Relaxed structures from a DFT study of the gas-phase reaction HfCp2Cl2 + cyclo[CH2SiH2CH2SiH2] → Hf(CH2SiH2CH2SiH2Cl)Cp2Cl; second reactant: a molecular model of a carbosilane ring of two Si, surface modeled: a low-k organosilicate

They can include metastable forms and fragments. Learned potentials proposed many of the starting structures.

A free molecule (12 C, 2 Cl, 18 H, 1 Hf and 2 Si atoms, singlet), relaxed in ωB97X-D3(BJ):
35
pbc="F F F"
Hf -0.697 -0.137 -0.547
C 0.802 -0.618 1.075
H 0.485 -1.554 1.572
H 1.782 -0.847 0.623
Si 1.132 0.616 2.42
H -0.134 1.103 3.045
H 1.914 -0.001 3.531
C 2.1 2.115 1.834
H 2.537 2.612 2.715
H 1.419 2.826 1.341
Si 3.448 1.73 0.636
H 4.347 2.884 0.391
H 2.932 1.237 -0.659
Cl 4.638 0.215 1.399
C -3.155 -0.592 -0.561
H -3.609 -0.983 -1.471
C -2.598 -1.365 0.495
H -2.556 -2.453 0.545
C -2.139 -0.469 1.492
H -1.668 -0.744 2.433
C -2.377 0.849 1.043
H -2.095 1.763 1.563
C -3.01 0.773 -0.226
H -3.303 1.621 -0.844
C -0.855 -2.107 -2.075
H -1.619 -2.859 -1.883
C -1.008 -0.944 -2.881
H -1.906 -0.646 -3.421
C 0.233 -0.26 -2.893
H 0.438 0.681 -3.402
C 1.134 -0.968 -2.07
H 2.159 -0.676 -1.845
C 0.464 -2.117 -1.57
H 0.891 -2.865 -0.903
Cl -0.125 2.181 -0.904
